Relaxed point defects in Ba2Ga2Se5 (Pbca)

Each is one defect in a periodic cell, named by the atoms that it adds and removes. Nearby atoms may have rearranged, and its site needn't be the most stable one. Unless it was free, the lattice is the bulk crystal's, which may come from another functional.

Ba in place of one Se atom (Ba17Ga16Se39, charge -3, atomic moments summing to 0.6 μB), relaxed in r2SCAN+rVV10:
72
Lattice="-12.0082 0 0 0 0 -12.8931 0 -13.3424 0" pbc="T T T"
Se -3.239 -10.689 -12.767
Ba -0.071 -10.379 -12.81
Se -8.811 -2.445 -12.84
Se -8.957 -10.379 -12.718
Se -2.89 -3.87 -12.652
Ba -6.065 -4.107 -12.559
Ga -3.046 -13.047 -12.476
Ga -2.729 -6.209 -12.463
Se -9.1 -6.056 -11.479
Se -4.875 -0.941 -11.548
Se -0.96 -7.421 -11.43
Se -4.826 -6.997 -11.294
Se -1.025 -0.096 -11.173
Ga -6.752 -12.793 -10.999
Ga -11.27 -6.008 -10.441
Se -6.084 -10.579 -10.154
Ba -9.936 -12.507 -10.085
Se -11.99 -3.803 -10.105
Ba -8.83 -8.821 -9.889
Se -11.845 -9.935 -9.634
Ba -3.03 -9.349 -9.646
Ba -8.894 -3.178 -9.577
Ba -2.843 -2.394 -9.514
Se -5.772 -3.793 -9.222
Ga -5.091 -6.024 -9.055
Ga -0.791 -12.334 -8.32
Se -7.341 -0.501 -8.27
Se -2.854 -6.156 -8.178
Se -3.44 -12.769 -8.114
Se -10.673 -6.798 -8.092
Se -6.653 -7.5 -7.88
Se -10.973 -1.258 -7.879
Ba -6.055 -10.955 -6.931
Ga -8.542 -6.356 -6.858
Se -9.294 -10.946 -6.824
Ga -9.222 -0.039 -6.797
Ba -11.964 -4.096 -6.742
Se -8.695 -4.049 -6.403
Se -3.224 -9.42 -6.29
Ba -11.963 -9.214 -6.343
Se -2.793 -2.687 -6.169
Ba -5.973 -2.503 -6.087
Ga -3.383 -7.069 -5.993
Ga -2.799 -0.314 -5.966
Se -0.838 -12.462 -5.121
Se -5.151 -5.805 -4.953
Se -1.275 -6.377 -4.93
Se -4.85 -13.046 -4.741
Se -9.029 -7.389 -4.749
Se -8.88 -0.631 -4.519
Ga -6.718 -7.312 -3.848
Ga -11.294 -0.557 -3.843
Se -6.06 -9.571 -3.733
Se -11.912 -2.805 -3.681
Ba -9.03 -10.804 -3.304
Ba -3.026 -10.774 -3.197
Ba -8.999 -4.074 -3.113
Ba -2.871 -4.103 -3.071
Se -0.066 -9.407 -3.014
Se -5.884 -2.929 -2.772
Ga -0.887 -7.204 -2.665
Ga -5.145 -0.709 -2.481
Se -2.782 -0.59 -1.856
Se -10.878 -12.95 -1.667
Se -3.152 -7.26 -1.743
Se -7.21 -6.434 -1.656
Se -11.59 -5.555 -1.593
Se -6.646 -12.461 -1.528
Ga -9.757 -7.443 -0.86
Ba -6.046 -9.271 -0.408
Ba -0.021 -2.426 -0.349
Ga -8.512 -13.29 -0.087

Ga in place of one Se atom (Ba16Ga17Se39, charge +1), relaxed in r2SCAN+rVV10:
72
Lattice="-12.0082 0 0 0 0 -12.8931 0 -13.3424 0" pbc="T T T"
Se -3.104 -10.626 -12.6
Se -2.793 -4.016 -12.609
Ba -11.9 -10.773 -12.459
Ba -6 -4.078 -12.533
Ga -3.395 -12.962 -12.337
Ga -2.634 -6.359 -12.338
Se -0.724 -7.57 -11.404
Se -9.003 -12.645 -11.267
Se -8.916 -5.988 -11.335
Se -5.218 -0.796 -11.272
Se -1.234 -0.286 -11.276
Se -4.736 -6.981 -11.193
Ga -11.171 -6.013 -10.392
Ga -6.767 -12.556 -10.247
Se -5.939 -10.355 -10.132
Ba -8.838 -8.988 -10.064
Se -11.896 -3.819 -10.097
Ba -8.984 -2.405 -9.766
Ba -2.855 -9.221 -9.498
Ba -2.93 -2.553 -9.505
Se -5.931 -3.713 -9.241
Ga -0.841 -12.793 -9.028
Se -11.661 -10.703 -9.037
Ga -5.179 -5.93 -8.985
Se -10.74 -7.032 -8.168
Se -3.074 -12.678 -8.094
Se -2.912 -6.067 -8.104
Se -7.6 -13.215 -8.026
Se -6.773 -7.458 -8.004
Se -11.534 -1.15 -7.968
Ga -9.294 -11.139 -7.526
Ga -8.653 -6.31 -7.017
Ba -5.959 -10.601 -6.844
Ba -0.084 -4.214 -6.809
Se -8.86 -3.978 -6.714
Ga -10.553 -12.938 -6.398
Se -3.056 -9.381 -6.179
Se -2.913 -2.71 -6.155
Ba -6.145 -2.319 -6.166
Ba -11.836 -9.198 -6.018
Ga -3.309 -7.037 -5.894
Ga -2.702 -0.377 -5.917
Se -5.198 -5.835 -4.986
Se -0.744 -12.592 -4.902
Se -4.763 -12.928 -4.802
Se -9.014 -7.381 -4.846
Se -1.194 -6.403 -4.755
Se -9.116 -0.684 -4.707
Ga -6.74 -7.36 -3.928
Se -6.061 -9.596 -3.683
Se -0.023 -2.988 -3.575
Ga -11.273 -0.797 -3.632
Ba -8.995 -4.122 -3.397
Ba -9.005 -10.872 -3.348
Ba -3.053 -4.149 -3.06
Ba -2.996 -10.768 -3.042
Se -5.981 -2.846 -2.886
Se -0.015 -9.608 -2.778
Ga -5.225 -0.647 -2.596
Ga -0.746 -7.384 -2.531
Se -3.024 -7.307 -1.661
Se -7.161 -6.329 -1.722
Se -2.988 -0.598 -1.642
Se -10.811 -13.041 -1.533
Se -6.775 -12.471 -1.518
Se -11.183 -5.85 -1.533
Ga -9.28 -7.009 -0.633
Ga -8.605 -0.344 -0.512
Se -9.113 -9.356 -0.39
Ba -5.885 -9.181 -0.404
Ba -12.005 -2.616 -0.308
Se -8.796 -2.673 -0.242

Ga in place of one Se atom (Ba16Ga17Se39, charge +3), relaxed in r2SCAN+rVV10:
72
Lattice="-12.0082 0 0 0 0 -12.8931 0 -13.3424 0" pbc="T T T"
Ga -7.642 -0.469 -12.892
Se -3.176 -10.652 -12.594
Se -2.792 -4.006 -12.606
Ba -11.967 -10.86 -12.531
Ba -6.014 -4.219 -12.518
Ga -3.341 -12.97 -12.34
Ga -2.658 -6.355 -12.305
Se -5.36 -0.785 -11.455
Se -0.765 -7.549 -11.388
Se -8.978 -6.043 -11.264
Se -8.967 -12.71 -11.195
Se -4.77 -7.007 -11.183
Se -1.227 -0.378 -11.229
Ga -11.223 -6.024 -10.329
Ga -6.772 -12.536 -10.161
Se -6.015 -10.354 -10.06
Se -11.916 -3.788 -10.006
Ba -9.013 -9.179 -9.864
Ba -8.927 -2.59 -9.746
Ba -2.963 -9.196 -9.474
Ba -2.982 -2.636 -9.522
Se -0.018 -10.538 -9.233
Se -5.944 -3.776 -9.247
Ga -0.864 -12.689 -8.987
Ga -5.228 -5.998 -8.974
Se -3.123 -12.769 -8.169
Se -10.781 -7.025 -8.12
Se -2.962 -6.059 -8.067
Se -7.1 -0.311 -8.037
Se -6.833 -7.478 -7.948
Se -11.188 -0.841 -7.736
Ga -9.131 -12.881 -6.983
Ga -8.69 -6.295 -6.972
Ba -5.999 -10.64 -6.794
Ba -0.064 -4.316 -6.801
Se -9.192 -10.567 -6.731
Se -8.879 -3.942 -6.671
Se -2.772 -2.694 -6.168
Se -3.186 -9.37 -6.141
Ba -0.006 -9.185 -6.072
Ba -5.986 -2.671 -6.073
Ga -2.826 -0.359 -5.954
Ga -3.375 -7.028 -5.868
Ga -11.314 -0.89 -5.219
Se -0.959 -12.478 -4.884
Se -5.221 -5.816 -4.892
Se -4.869 -12.994 -4.839
Se -9.121 -7.226 -4.767
Se -1.25 -6.401 -4.727
Se -9.014 -0.504 -4.738
Ga -6.851 -7.301 -3.896
Se -6.163 -9.528 -3.644
Se -11.996 -2.552 -3.64
Ba -9.106 -10.722 -3.372
Ba -9.017 -4.042 -3.346
Ba -3.208 -10.664 -3.034
Ba -2.974 -4.162 -3.038
Se -0.148 -9.649 -2.78
Se -5.931 -2.886 -2.784
Ga -5.243 -0.664 -2.671
Ga -0.84 -7.403 -2.511
Ga -0.447 -0.045 -2.425
Se -6.737 -12.394 -1.654
Se -7.277 -6.325 -1.674
Se -2.973 -0.663 -1.655
Se -3.097 -7.299 -1.622
Se -11.257 -5.827 -1.569
Ga -9.384 -7.007 -0.569
Se -9.228 -9.36 -0.302
Ba -6.009 -9.162 -0.342
Ba -11.912 -2.75 -0.197
Se -8.712 -2.541 -0.248

Ga in place of one Se atom (Ba16Ga17Se39, charge +5), relaxed in r2SCAN+rVV10:
72
Lattice="-12.0082 0 0 0 0 -12.8931 0 -13.3424 0" pbc="T T T"
Ga -7.62 -0.468 -12.881
Ba -0.002 -10.874 -12.562
Se -3.214 -10.636 -12.59
Ba -5.985 -4.21 -12.533
Se -2.769 -3.978 -12.549
Ga -3.354 -12.954 -12.33
Ga -2.638 -6.324 -12.291
Se -0.762 -7.548 -11.383
Se -5.373 -0.709 -11.411
Se -8.924 -6.107 -11.271
Se -8.967 -12.674 -11.226
Se -4.783 -7.011 -11.16
Se -1.234 -0.354 -11.23
Ga -11.187 -6.012 -10.384
Ga -6.79 -12.438 -10.162
Se -6.086 -10.217 -9.976
Se -11.874 -3.793 -10.003
Ba -9.144 -9.295 -9.936
Ba -8.911 -2.574 -9.761
Ba -2.964 -9.243 -9.501
Ba -2.935 -2.569 -9.51
Se -0.047 -10.541 -9.23
Se -5.897 -3.743 -9.231
Ga -0.883 -12.691 -8.984
Ga -5.014 -5.881 -9.045
Se -10.717 -7.049 -8.161
Se -3.136 -12.775 -8.147
Se -2.806 -6.064 -8.096
Se -7.131 -0.289 -8.084
Se -11.2 -0.827 -7.744
Se -6.485 -7.199 -7.389
Ga -9.145 -12.855 -7.009
Ga -8.836 -6.229 -6.89
Ba -5.993 -10.768 -6.762
Ba -0.054 -4.287 -6.801
Se -9.178 -10.538 -6.741
Se -8.866 -3.898 -6.648
Se -3.19 -9.415 -6.159
Ba -12.003 -9.207 -6.073
Se -2.781 -2.717 -6.141
Ba -5.997 -2.546 -6.101
Ga -3.224 -7.095 -5.945
Ga -2.797 -0.373 -5.944
Se -5.577 -6.111 -5.446
Ga -11.302 -0.871 -5.235
Se -0.942 -12.467 -4.882
Se -4.824 -13.023 -4.802
Se -8.988 -0.532 -4.79
Se -9.299 -7.235 -4.744
Se -1.297 -6.362 -4.69
Ga -7.092 -7.445 -3.833
Se -6.234 -9.587 -3.658
Se -11.963 -2.519 -3.625
Ba -9.173 -10.858 -3.36
Ba -9.02 -3.993 -3.322
Ba -3.231 -10.676 -3.007
Ba -2.838 -4.046 -2.964
Se -5.872 -3.026 -2.862
Se -0.189 -9.639 -2.788
Ga -5.217 -0.77 -2.675
Ga -0.867 -7.409 -2.455
Ga -0.444 -0.043 -2.429
Se -6.708 -12.478 -1.698
Se -7.266 -6.33 -1.712
Se -3.141 -7.245 -1.613
Se -11.267 -5.817 -1.564
Se -2.972 -0.687 -1.63
Ga -9.402 -7.03 -0.588
Se -9.253 -9.381 -0.362
Ba -6.042 -9.189 -0.332
Ba -11.881 -2.702 -0.164
Se -8.675 -2.548 -0.241

Ga in place of one Se atom (Ba16Ga17Se39, charge -1), relaxed in r2SCAN+rVV10:
72
Lattice="-12.0082 0 0 0 0 -12.8931 0 -13.3424 0" pbc="T T T"
Se -3.236 -10.686 -12.629
Ba -0.051 -10.746 -12.562
Ba -5.976 -4.065 -12.553
Se -2.768 -3.975 -12.633
Ga -3.353 -13.042 -12.349
Ga -2.648 -6.315 -12.346
Se -0.812 -7.52 -11.352
Ga -9.27 -12.22 -11.263
Se -4.793 -6.963 -11.268
Se -5.144 -0.884 -11.316
Se -1.176 -0.285 -11.264
Se -8.951 -6.114 -11.214
Ga -6.953 -12.675 -10.437
Ga -11.222 -6.015 -10.329
Se -6.061 -10.441 -10.063
Se -11.893 -3.78 -10.097
Ba -8.883 -2.622 -9.825
Ba -9.058 -9.189 -9.746
Ba -3.091 -9.225 -9.517
Ba -2.929 -2.536 -9.538
Se -0.144 -10.379 -9.223
Se -5.885 -3.794 -9.245
Ga -0.793 -12.621 -9.037
Ga -5.205 -6.022 -9.013
Se -3.069 -12.749 -8.163
Se -10.806 -6.945 -8.065
Se -2.946 -6.093 -8.102
Se -11.139 -0.808 -8.14
Se -7.216 -0.346 -8.08
Se -6.786 -7.516 -7.942
Ga -9.317 -13.026 -7
Ga -8.647 -6.313 -6.979
Ba -6.018 -10.832 -6.838
Ba -11.997 -4.08 -6.804
Se -9.216 -10.676 -6.675
Se -8.795 -3.969 -6.719
Se -3.224 -9.383 -6.157
Se -2.809 -2.697 -6.202
Ba -0.012 -9.232 -6.1
Ba -6.006 -2.551 -6.084
Ga -3.361 -7.038 -5.896
Ga -2.699 -0.345 -5.949
Se -0.822 -12.499 -5.04
Se -5.205 -5.833 -4.898
Se -4.801 -13.039 -4.804
Se -9.052 -7.258 -4.777
Se -1.22 -6.362 -4.809
Se -9.016 -0.654 -4.795
Ga -6.789 -7.368 -3.877
Ga -11.304 -0.669 -3.907
Se -11.955 -2.928 -3.667
Se -6.093 -9.59 -3.638
Ba -9.037 -10.893 -3.344
Ba -8.967 -4.098 -3.35
Ba -3.043 -10.826 -3.076
Ba -2.964 -4.112 -3.074
Se -0.069 -9.57 -2.831
Se -5.928 -2.894 -2.814
Ga -0.774 -7.347 -2.577
Ga -5.235 -0.657 -2.536
Se -10.9 -13.067 -1.728
Se -3.036 -7.27 -1.661
Se -2.947 -0.618 -1.687
Se -7.208 -6.38 -1.633
Se -6.81 -12.524 -1.487
Se -11.191 -5.856 -1.512
Ga -9.326 -7.06 -0.536
Ba -11.99 -2.541 -0.379
Ba -6.011 -9.273 -0.333
Ga -8.76 -0.305 -0.335
Se -9.202 -9.434 -0.227
Se -8.821 -2.724 -0.244

Ga in place of one Se atom (Ba16Ga17Se39, charge -3), relaxed in r2SCAN+rVV10:
72
Lattice="-12.0082 0 0 0 0 -12.8931 0 -13.3424 0" pbc="T T T"
Se -8.96 -10.22 -12.747
Se -3.214 -10.685 -12.625
Ba -6.057 -4.156 -12.576
Se -2.835 -3.955 -12.603
Ba -0.02 -10.752 -12.53
Ga -2.652 -6.303 -12.385
Ga -3.336 -13.045 -12.349
Se -0.817 -7.505 -11.378
Se -8.965 -6.248 -11.363
Se -4.784 -6.97 -11.259
Se -5.13 -0.874 -11.322
Ga -9.314 -12.367 -11.193
Se -1.168 -0.283 -11.246
Ga -6.925 -12.574 -10.514
Ga -11.121 -6.014 -10.416
Se -11.872 -3.79 -10.129
Se -5.958 -10.407 -9.978
Ba -8.934 -2.461 -9.874
Ba -8.981 -9.216 -9.716
Ba -2.94 -2.544 -9.553
Ba -3.03 -9.199 -9.522
Se -5.928 -3.765 -9.259
Se -0.093 -10.382 -9.195
Ga -0.73 -12.634 -9.022
Ga -5.229 -5.993 -9.04
Se -3.026 -12.742 -8.177
Se -2.953 -6.05 -8.159
Se -10.792 -6.944 -8.093
Se -7.193 -0.318 -8.08
Se -11.177 -0.828 -7.968
Se -6.771 -7.486 -7.924
Ga -9.268 -13.008 -6.977
Ga -8.659 -6.299 -6.981
Ba -5.995 -10.829 -6.795
Ba -11.998 -4.088 -6.844
Se -8.807 -3.95 -6.703
Se -9.194 -10.657 -6.625
Se -3.191 -9.36 -6.184
Se -2.796 -2.669 -6.214
Ba -11.971 -9.195 -6.064
Ba -6.013 -2.536 -6.072
Ga -3.355 -7.007 -5.958
Ga -2.652 -0.313 -5.959
Se -0.815 -12.411 -5.017
Se -1.245 -6.352 -4.873
Se -5.156 -5.794 -4.938
Se -4.744 -13.04 -4.8
Se -9.012 -7.262 -4.781
Se -8.946 -0.576 -4.752
Ga -11.255 -0.585 -3.926
Ga -6.715 -7.313 -3.836
Se -11.922 -2.819 -3.762
Se -6.052 -9.568 -3.648
Ba -9.014 -4.187 -3.28
Ba -9.013 -10.811 -3.212
Ba -2.878 -4.116 -3.053
Ba -3.033 -10.797 -3.049
Se -0.071 -9.466 -2.773
Se -5.889 -2.944 -2.823
Ga -0.862 -7.239 -2.572
Ga -5.193 -0.708 -2.542
Se -10.887 -13.037 -1.719
Se -3.135 -7.273 -1.683
Se -7.156 -6.427 -1.657
Se -2.896 -0.621 -1.689
Se -11.568 -5.56 -1.569
Se -6.72 -12.557 -1.521
Ga -9.671 -7.472 -0.811
Ba -0.013 -2.508 -0.421
Ba -6.017 -9.262 -0.303
Se -8.835 -2.742 -0.283
Ga -8.709 -0.297 -0.313

Ga in place of one Se atom (Ba16Ga17Se39, charge +2, atomic moments summing to 0.6 μB), relaxed in r2SCAN+rVV10:
72
Lattice="-12.0082 0 0 0 0 -12.8931 0 -13.3424 0" pbc="T T T"
Ba -11.977 -10.881 -12.587
Se -3.191 -10.626 -12.627
Se -2.8 -3.982 -12.566
Ba -6.008 -4.218 -12.499
Ga -3.372 -12.949 -12.384
Ga -2.671 -6.332 -12.294
Se -5.369 -0.78 -11.465
Se -0.784 -7.527 -11.383
Se -8.997 -6.043 -11.262
Se -1.277 -0.35 -11.273
Se -8.97 -12.71 -11.216
Se -4.789 -7.003 -11.184
Ga -11.235 -6.033 -10.296
Ga -6.785 -12.543 -10.158
Se -6.026 -10.356 -10.074
Ba -9.019 -9.17 -9.868
Se -11.922 -3.806 -9.927
Ba -8.924 -2.583 -9.73
Ba -2.989 -9.191 -9.491
Ba -2.971 -2.597 -9.481
Se -0.039 -10.442 -9.309
Se -5.929 -3.756 -9.232
Ga -0.814 -12.628 -9.067
Ga -5.225 -5.985 -8.969
Se -3.064 -12.736 -8.164
Se -10.778 -7.024 -8.091
Se -2.963 -6.057 -8.063
Se -11.148 -0.745 -8.016
Se -7.129 -0.29 -8.035
Se -6.83 -7.469 -7.948
Ga -9.223 -12.894 -6.997
Ga -8.685 -6.292 -6.953
Ba -6.015 -10.656 -6.803
Se -9.2 -10.564 -6.745
Ba -0.048 -4.283 -6.741
Se -8.865 -3.94 -6.658
Se -3.208 -9.363 -6.156
Ba -0.028 -9.219 -6.09
Se -2.759 -2.673 -6.128
Ba -5.994 -2.637 -6.058
Ga -3.381 -7.022 -5.864
Ga -2.751 -0.324 -5.942
Ga -11.357 -1.228 -5.315
Se -4.849 -12.996 -4.865
Se -0.85 -12.562 -4.883
Se -5.222 -5.813 -4.88
Se -9.126 -7.222 -4.753
Se -9.05 -0.547 -4.778
Se -1.254 -6.407 -4.726
Ga -6.857 -7.298 -3.891
Se -6.167 -9.531 -3.65
Ba -9.124 -10.775 -3.405
Ba -9.042 -4.009 -3.324
Se -0.026 -2.585 -3.286
Ba -3.169 -10.713 -3.078
Ba -2.96 -4.147 -3.002
Se -0.144 -9.631 -2.799
Se -5.934 -2.88 -2.775
Ga -5.235 -0.655 -2.686
Ga -0.836 -7.392 -2.508
Ga -0.345 -0.108 -2.434
Se -6.744 -12.391 -1.677
Se -7.28 -6.317 -1.664
Se -2.988 -0.638 -1.672
Se -3.093 -7.281 -1.61
Se -11.244 -5.844 -1.55
Ga -9.385 -7.034 -0.566
Ba -6.013 -9.156 -0.363
Se -9.221 -9.386 -0.31
Se -8.689 -2.539 -0.226
Ba -11.89 -2.77 -0.08
Ga -7.625 -0.458 -0.003

Ga in place of one Se atom (Ba16Ga17Se39, charge -2, atomic moments summing to 0.4 μB), loosely relaxed in r2SCAN+rVV10:
72
Lattice="-12.0082 0 0 0 0 -12.8931 0 -13.3424 0" pbc="T T T"
Se -3.218 -10.702 -12.627
Ba -5.994 -4.056 -12.56
Se -2.77 -3.973 -12.638
Ba -0.018 -10.795 -12.535
Ga -2.648 -6.314 -12.35
Ga -3.351 -13.065 -12.349
Se -0.806 -7.521 -11.361
Se -4.794 -6.966 -11.275
Se -5.154 -0.885 -11.318
Se -1.18 -0.303 -11.254
Ga -9.363 -12.381 -11.172
Se -8.947 -6.119 -11.227
Ga -6.994 -12.637 -10.494
Ga -11.201 -6.01 -10.343
Se -11.895 -3.78 -10.103
Se -6.022 -10.439 -10.03
Ba -8.931 -2.45 -9.886
Ba -9.036 -9.265 -9.779
Ba -2.947 -2.535 -9.553
Ba -3.077 -9.235 -9.523
Se -5.915 -3.787 -9.256
Se -0.134 -10.394 -9.204
Ga -0.767 -12.646 -9.03
Ga -5.221 -6.015 -9.029
Se -3.061 -12.749 -8.184
Se -10.795 -6.964 -8.08
Se -2.957 -6.093 -8.115
Se -7.202 -0.323 -8.061
Se -6.795 -7.516 -7.957
Se -11.202 -0.841 -7.998
Ga -9.305 -13.041 -6.991
Ga -8.648 -6.305 -6.99
Ba -6.021 -10.829 -6.832
Ba -11.998 -4.085 -6.82
Se -8.801 -3.959 -6.739
Se -9.219 -10.688 -6.647
Se -3.215 -9.382 -6.158
Se -2.81 -2.688 -6.218
Ba -12.007 -9.237 -6.087
Ba -6.012 -2.532 -6.092
Ga -2.69 -0.33 -5.969
Ga -3.358 -7.036 -5.902
Se -0.833 -12.475 -5.027
Se -5.194 -5.823 -4.911
Se -4.776 -13.031 -4.816
Se -9.041 -7.245 -4.779
Se -1.222 -6.359 -4.819
Se -9.006 -0.649 -4.773
Ga -6.776 -7.35 -3.866
Ga -11.308 -0.655 -3.912
Se -11.956 -2.913 -3.688
Se -6.087 -9.58 -3.633
Ba -8.964 -4.087 -3.352
Ba -9.025 -10.911 -3.297
Ba -3.039 -10.836 -3.057
Ba -2.951 -4.099 -3.078
Se -0.064 -9.552 -2.812
Se -5.906 -2.895 -2.831
Ga -0.781 -7.327 -2.572
Ga -5.213 -0.652 -2.543
Se -10.919 -13.065 -1.732
Se -3.047 -7.265 -1.668
Se -2.916 -0.634 -1.69
Se -7.19 -6.377 -1.641
Se -6.771 -12.537 -1.48
Se -11.234 -5.806 -1.525
Ga -9.36 -7.075 -0.565
Ba -11.968 -2.523 -0.379
Ba -6.028 -9.312 -0.308
Se -8.806 -2.731 -0.306
Ga -8.761 -0.283 -0.29
Se -9.215 -9.447 -0.201

Ga in place of one Ba atom (Ba15Ga17Se40, charge +1), relaxed in r2SCAN+rVV10:
72
Lattice="-12.0082 0 0 0 0 -12.8931 0 -13.3424 0" pbc="T T T"
Se -2.837 -3.976 -12.665
Ba -6.055 -4.233 -12.633
Se -2.616 -10.541 -12.537
Ga -2.778 -6.311 -12.451
Ga -3.029 -12.981 -12.326
Ga -0.334 -9.71 -11.92
Se -5.013 -0.753 -11.444
Se -4.815 -7.035 -11.265
Se -8.96 -6.209 -11.281
Se -8.933 -12.742 -11.223
Se -0.937 -7.407 -11.217
Se -1.039 -0.428 -11.242
Ga -6.672 -12.706 -10.378
Ga -11.114 -5.978 -10.259
Se -5.973 -10.461 -10.148
Se -11.91 -3.8 -10.135
Ba -8.963 -2.484 -9.855
Ba -8.962 -9.328 -9.81
Se -0.04 -10.436 -9.556
Ba -2.963 -2.57 -9.547
Ba -3.103 -9.192 -9.379
Se -5.958 -3.757 -9.355
Ga -0.726 -12.712 -9.118
Ga -5.26 -5.971 -9.043
Se -2.94 -12.678 -8.124
Se -10.75 -7.002 -8.095
Se -3.031 -6.035 -8.085
Se -7.145 -0.303 -8.116
Se -6.782 -7.527 -7.999
Se -11.174 -0.814 -7.982
Ga -9.294 -13.009 -7
Ga -8.609 -6.32 -6.992
Ba -6.02 -10.819 -6.779
Se -9.248 -10.657 -6.757
Ba -11.97 -4.084 -6.827
Se -8.773 -3.981 -6.733
Ba -0.044 -9.211 -6.155
Se -2.772 -2.676 -6.221
Se -3.246 -9.351 -6.12
Ba -5.987 -2.553 -6.096
Ga -3.445 -7.002 -5.883
Ga -2.583 -0.339 -5.907
Se -0.713 -12.504 -4.944
Se -1.286 -6.311 -4.868
Se -4.721 -13.04 -4.793
Se -9.066 -7.322 -4.826
Se -5.288 -5.85 -4.82
Se -8.894 -0.594 -4.793
Ga -6.841 -7.46 -3.859
Ga -11.15 -0.664 -3.815
Se -11.868 -2.905 -3.691
Se -6.08 -9.668 -3.631
Ba -9.104 -10.825 -3.383
Ba -8.933 -4.215 -3.37
Ba -2.901 -10.833 -3.081
Ba -2.943 -4.066 -3.113
Se -0.064 -9.496 -2.979
Se -5.909 -2.883 -2.811
Ga -0.842 -7.336 -2.685
Ga -5.198 -0.652 -2.536
Se -3.113 -7.306 -1.725
Se -2.901 -0.535 -1.683
Se -10.842 -12.986 -1.604
Se -6.82 -12.495 -1.539
Se -7.465 -6.745 -1.539
Se -11.356 -5.814 -1.529
Ga -8.714 -0.34 -0.561
Ga -9.703 -7.173 -0.479
Ba -5.805 -9.387 -0.37
Ba -11.993 -2.588 -0.434
Se -8.799 -2.704 -0.292
Se -10.101 -9.538 -0.038
